Relaxed structures: Ag3Sn with Pt on 5 of 18 Ag sites and Ga on 1 of 6 Sn sites

The cell and atoms relaxed within their starting symmetry. The learned potential PET-MAD chose the sites of any additives.

The crystal (Ag13GaPt5Sn5), relaxed in r2SCAN:
24
Lattice="6.9862 0.2674 -0.2516 3.4744 7.3131 0.4434 0.3027 2.3563 8.7595" pbc="T T T"
Ag 2.586 3.385 0.787
Ga 6.649 3.407 1.196
Pt 4.787 1.677 1.308
Pt 0.721 0.707 1.388
Sn 9.221 6.39 2.014
Ag 6.22 5.986 2.451
Sn 2.7 1.494 3.14
Ag 4.222 4.031 3.105
Pt 8.282 4.057 3.13
Ag 6.366 2.081 3.655
Ag 4.268 6.672 4.43
Pt 8.203 7.208 4.364
Sn 6.403 4.706 5.02
Ag 4.25 2.391 5.641
Ag 2.69 4.697 5.613
Ag 1.294 2.268 6.021
Ag 6.288 7.248 6.406
Sn 9.688 7.533 6.68
Ag 7.788 5.018 7.52
Ag 4.797 5.157 7.483
Ag 6.238 2.68 7.715
Sn 3.105 2.916 8.385
Pt 7.82 7.807 8.681
Ag 4.914 7.723 8.904
